Relaxed structures: Fm-3m K2S(110) on Pnna GeAsSe(001)

4 cells of K2S(110) on 3 of GeAsSe(001), with [1-10] along [010]; the film is strained by +3.7% and −2.2% in the plane and −0.3% along its normal. The learned potential PET-MAD placed the film on the substrate, for up to three pairs of terminations. DFT then relaxed up to 6 Å on each side of the interface, with the rest of the substrate held and the rest of the film rigid, and the same atoms of each slab alone.

The interface (48 As, 48 Ge, 56 K, 28 S and 48 Se atoms), relaxed in r2SCAN+rVV10:
228
Lattice="0 10.1889 0 -15.2734 0 0 0 0 53.76" pbc="T T F"
Se -10.534 1.583 7.045
Se -5.443 1.583 7.045
Se -0.352 1.583 7.045
Se -12.373 8.609 7.042
Se -7.282 8.609 7.042
Se -2.191 8.609 7.042
As -13.125 4.232 7.32
As -8.034 4.232 7.32
As -2.943 4.232 7.32
As -14.871 5.965 7.319
As -9.78 5.965 7.319
As -4.689 5.965 7.319
Ge -11.45 0 8.527
Ge -6.359 0 8.527
Ge -1.268 0 8.527
Ge -14.243 2.556 8.719
Ge -9.152 2.556 8.719
Ge -4.061 2.556 8.719
Ge -13.752 7.64 8.72
Ge -8.661 7.64 8.72
Ge -3.57 7.64 8.72
Ge -11.453 5.096 8.923
Ge -6.362 5.096 8.923
Ge -1.27 5.096 8.923
As -13.128 0.879 10.119
As -8.037 0.879 10.119
As -2.946 0.879 10.119
As -14.868 9.315 10.124
As -9.777 9.315 10.124
As -4.686 9.315 10.124
Se -10.555 3.491 10.398
Se -5.464 3.491 10.398
Se -0.373 3.491 10.398
Se -12.348 6.698 10.398
Se -7.257 6.698 10.398
Se -2.166 6.698 10.398
Se -13.093 3.502 13.021
Se -8.002 3.502 13.021
Se -2.91 3.502 13.021
Se -14.909 6.687 13.021
Se -9.818 6.687 13.021
Se -4.726 6.687 13.021
As -10.582 0.873 13.257
As -5.491 0.873 13.257
As -0.4 0.873 13.257
As -12.328 9.316 13.257
As -7.237 9.316 13.257
As -2.146 9.316 13.257
Ge -14.001 5.094 14.507
Ge -8.91 5.094 14.507
Ge -3.818 5.094 14.507
Ge -11.678 2.547 14.683
Ge -6.587 2.547 14.683
Ge -1.496 2.547 14.683
Ge -11.232 7.642 14.683
Ge -6.141 7.642 14.683
Ge -1.05 7.642 14.683
Ge -14.001 0 14.858
Ge -8.91 0 14.858
Ge -3.818 0 14.858
As -10.582 4.222 16.109
As -5.491 4.222 16.109
As -0.4 4.222 16.109
As -12.328 5.967 16.109
As -7.237 5.967 16.109
As -2.146 5.967 16.109
Se -13.093 1.592 16.344
Se -8.002 1.592 16.344
Se -2.91 1.592 16.344
Se -14.909 8.597 16.344
Se -9.818 8.597 16.344
Se -4.726 8.597 16.344
Se -10.547 1.592 18.943
Se -5.456 1.592 18.943
Se -0.365 1.592 18.943
Se -12.363 8.597 18.943
Se -7.272 8.597 18.943
Se -2.181 8.597 18.943
As -13.128 4.222 19.178
As -8.037 4.222 19.178
As -2.945 4.222 19.178
As -14.874 5.967 19.178
As -9.783 5.967 19.178
As -4.691 5.967 19.178
Ge -11.455 0 20.429
Ge -6.364 0 20.429
Ge -1.273 0 20.429
Ge -14.224 2.547 20.605
Ge -9.133 2.547 20.605
Ge -4.041 2.547 20.605
Ge -13.778 7.642 20.605
Ge -8.687 7.642 20.605
Ge -3.595 7.642 20.605
Ge -11.455 5.094 20.78
Ge -6.364 5.094 20.78
Ge -1.273 5.094 20.78
As -13.128 0.873 22.031
As -8.037 0.873 22.031
As -2.945 0.873 22.031
As -14.874 9.316 22.031
As -9.783 9.316 22.031
As -4.691 9.316 22.031
Se -10.547 3.502 22.266
Se -5.456 3.502 22.266
Se -0.365 3.502 22.266
Se -12.363 6.687 22.266
Se -7.272 6.687 22.266
Se -2.181 6.687 22.266
Se -13.076 3.463 24.925
Se -8.001 3.504 24.862
Se -14.933 6.709 24.923
Se -4.735 6.667 24.859
Se -2.906 3.416 24.95
Se -9.831 6.754 24.95
As -5.478 0.838 25.148
As -7.257 9.339 25.149
As -10.588 0.877 25.181
As -0.422 0.858 25.202
As -12.312 9.315 25.201
As -2.147 9.297 25.178
Ge -8.931 5.083 26.345
Ge -3.802 5.091 26.343
Ge -14.004 5.087 26.357
Ge -6.607 2.521 26.525
Ge -6.129 7.652 26.521
Ge -11.662 2.549 26.608
Ge -1.073 7.624 26.605
Ge -1.534 2.496 26.671
Ge -11.201 7.676 26.671
Ge -3.789 0.04 26.795
Ge -8.946 10.135 26.798
Ge -14.003 10.182 26.768
As -5.505 4.221 27.908
As -7.23 5.956 27.909
As -10.559 4.231 28.011
As -0.392 4.232 27.966
As -12.343 5.942 27.968
As -2.176 5.944 28.011
Se -8.069 1.67 28.208
Se -4.665 8.502 28.202
Se -13.104 1.592 28.271
Se -14.9 8.578 28.267
Se -2.906 1.595 28.425
Se -9.824 8.572 28.422
K -11.976 10.022 30.946
K -0.752 0.117 30.953
K -8.375 4.883 31.025
K -4.351 5.249 31.032
K -4.384 0.081 31.124
K -8.34 10.056 31.121
K -12.016 4.891 31.216
K -0.712 5.243 31.22
S -10.194 7.427 31.248
S -10.194 2.359 31.318
S -2.533 2.709 31.259
S -2.532 7.776 31.319
S -6.364 5.065 33.618
S -13.999 10.16 33.603
K -8.267 2.5 33.747
K -0.612 2.515 33.73
K -4.465 2.562 33.724
S -13.999 5.066 33.696
K -12.111 7.617 33.726
K -8.263 7.568 33.719
K -4.46 7.63 33.748
S -6.364 10.159 33.651
K -12.102 2.45 33.752
K -0.622 7.682 33.753
S -10.181 2.517 36.293
S -2.544 2.517 36.293
K -12.101 5.065 36.291
K -8.262 5.065 36.291
K -4.465 5.065 36.291
K -0.626 5.065 36.291
S -10.181 7.611 36.293
S -2.544 7.611 36.293
K -12.101 10.159 36.291
K -8.262 10.159 36.291
K -4.465 10.159 36.291
K -0.626 10.159 36.291
K -12.081 2.518 38.888
K -8.283 2.518 38.889
K -4.444 2.518 38.888
K -0.646 2.518 38.889
S -13.999 5.064 38.891
S -6.363 5.064 38.891
K -12.081 7.612 38.888
K -8.283 7.612 38.889
K -4.444 7.612 38.888
K -0.646 7.612 38.889
S -13.999 10.158 38.891
S -6.363 10.158 38.891
S -10.181 2.517 41.488
S -2.544 2.517 41.488
K -12.101 5.065 41.486
K -8.262 5.065 41.486
K -4.465 5.065 41.486
K -0.626 5.065 41.486
S -10.181 7.611 41.488
S -2.544 7.611 41.488
K -12.101 10.159 41.486
K -8.262 10.159 41.486
K -4.465 10.159 41.486
K -0.626 10.159 41.486
K -12.104 2.518 44.02
K -8.265 2.518 44.026
K -4.467 2.518 44.02
K -0.629 2.518 44.026
K -12.104 7.612 44.02
K -8.265 7.612 44.026
K -4.467 7.612 44.02
K -0.629 7.612 44.026
S -14.005 5.066 44.154
S -6.368 5.066 44.154
S -14.005 10.16 44.154
S -6.368 10.16 44.154
S -10.19 2.52 46.455
S -2.554 2.52 46.455
S -10.19 7.614 46.455
S -2.554 7.614 46.455
K -11.951 5.069 46.659
K -8.429 5.067 46.657
K -4.315 5.069 46.659
K -0.793 5.067 46.657
K -11.951 10.163 46.659
K -8.429 10.161 46.657
K -4.315 10.163 46.659
K -0.793 10.161 46.657

The strained slab of Fm-3m K2S(110) alone (56 K and 28 S atoms), relaxed in r2SCAN+rVV10:
84
Lattice="0 10.1889 0 -15.2734 0 0 0 0 28.8" pbc="T T F"
K -0.782 5.046 6.627
K -11.94 5.055 6.644
K -8.424 5.055 6.636
K -4.305 10.145 6.64
K -0.781 10.145 6.644
K -8.412 10.15 6.635
K -4.303 5.049 6.669
K -11.944 10.15 6.651
S -10.182 2.507 6.849
S -2.544 2.5 6.849
S -10.18 7.603 6.85
S -2.544 7.598 6.853
S -13.998 5.05 9.137
S -6.362 5.054 9.148
S -13.997 10.148 9.146
S -6.362 10.149 9.14
K -12.104 2.506 9.277
K -8.253 2.507 9.271
K -4.469 2.504 9.273
K -0.614 2.502 9.274
K -12.108 7.597 9.276
K -8.253 7.602 9.275
K -4.47 7.607 9.279
K -0.612 7.595 9.271
S -10.177 2.506 11.808
S -2.54 2.506 11.808
K -12.097 5.054 11.806
K -8.258 5.054 11.806
K -4.461 5.054 11.806
K -0.622 5.054 11.806
S -10.177 7.6 11.808
S -2.54 7.6 11.808
K -12.097 10.148 11.806
K -8.258 10.148 11.806
K -4.461 10.148 11.806
K -0.622 10.148 11.806
K -12.077 2.507 14.403
K -8.279 2.507 14.403
K -4.44 2.507 14.403
K -0.642 2.507 14.403
S -13.995 5.053 14.405
S -6.359 5.053 14.405
K -12.077 7.601 14.403
K -8.279 7.601 14.403
K -4.44 7.601 14.403
K -0.642 7.601 14.403
S -13.995 10.147 14.405
S -6.359 10.147 14.405
S -10.177 2.506 17.002
S -2.54 2.506 17.002
K -12.097 5.054 17
K -8.258 5.054 17
K -4.461 5.054 17
K -0.622 5.054 17
S -10.177 7.6 17.002
S -2.54 7.6 17.002
K -12.097 10.148 17
K -8.258 10.148 17
K -4.461 10.148 17
K -0.622 10.148 17
K -12.099 2.506 19.534
K -8.261 2.506 19.54
K -4.463 2.506 19.534
K -0.625 2.506 19.54
K -12.099 7.601 19.534
K -8.261 7.601 19.54
K -4.463 7.601 19.534
K -0.625 7.601 19.54
S -14.001 5.055 19.669
S -6.364 5.055 19.669
S -14.001 10.149 19.669
S -6.364 10.149 19.669
S -10.186 2.509 21.969
S -2.55 2.509 21.969
S -10.186 7.603 21.969
S -2.55 7.603 21.969
K -11.947 5.058 22.173
K -8.425 5.056 22.171
K -4.311 5.058 22.173
K -0.788 5.056 22.171
K -8.425 10.15 22.171
K -0.788 10.15 22.171
K -11.947 10.152 22.173
K -4.311 10.152 22.173
